Relaxed surfaces of Si2Te (Cmcm)

Miller indices refer to the conventional cell with roughly a = 4.0 Å, b = 20.8 Å, c = 3.9 Å. A slab's termination, or an adsorbate's site, needn't be the most stable one. Unless it was free, the lattice is the bulk crystal's, which may come from another functional.

A (121) slab (32 Si and 16 Te atoms), relaxed in r2SCAN+D4 with the first 18 atoms held:
48
Lattice="5.5169 0 0 -0.2088 21.2765 0 0 0 24.5543" pbc="T T F"
Si 3.526 7.472 10.432
Te 4.958 2.613 10.555
Si 0.664 19.365 10.768
Si 0.768 10.05 11.124
Te 2.199 5.526 11.337
Si 3.631 0.666 11.46
Si 2.095 17.753 11.763
Te 3.526 12.894 11.886
Si 4.958 8.369 12.1
Si 4.853 20.331 12.455
Te 0.768 15.807 12.668
Si 2.199 10.948 12.791
Si 0.872 6.758 13.094
Te 2.304 1.898 13.218
Si 3.526 18.651 13.431
Si 3.631 9.336 13.786
Te 5.062 4.812 13.999
Si 0.768 21.229 14.122
Te 1.058 18.67 7.129
Si 4.233 0.599 7.201
Si 1.774 10.628 7.249
Te 2.35 2.34 7.272
Si 0.143 8.95 8.135
Si 3.045 19.988 8.208
Te 4.734 6.6 8.312
Te 1.017 12.777 8.514
Si 3.796 10.342 8.589
Si 0.564 1.186 8.713
Si 4.798 18.638 9.027
Si 2.07 9.072 9.55
Te 3.468 16.569 9.887
Si 1.89 21.073 9.883
Si 4.885 11.656 10.134
Si 4.926 17.045 14.421
Si 2.404 7.627 14.672
Te 0.826 12.132 14.667
Si 2.225 19.628 15.005
Si 5.013 10.062 15.527
Si 3.939 6.238 15.841
Te 3.278 15.924 16.04
Si 0.499 18.359 15.965
Te 5.286 0.824 16.242
Si 1.249 8.713 16.346
Si 4.151 19.751 16.419
Te 2.153 5.084 17.282
Si 2.52 18.073 17.305
Si 0.27 6.825 17.353
Te 3.236 10.03 17.425
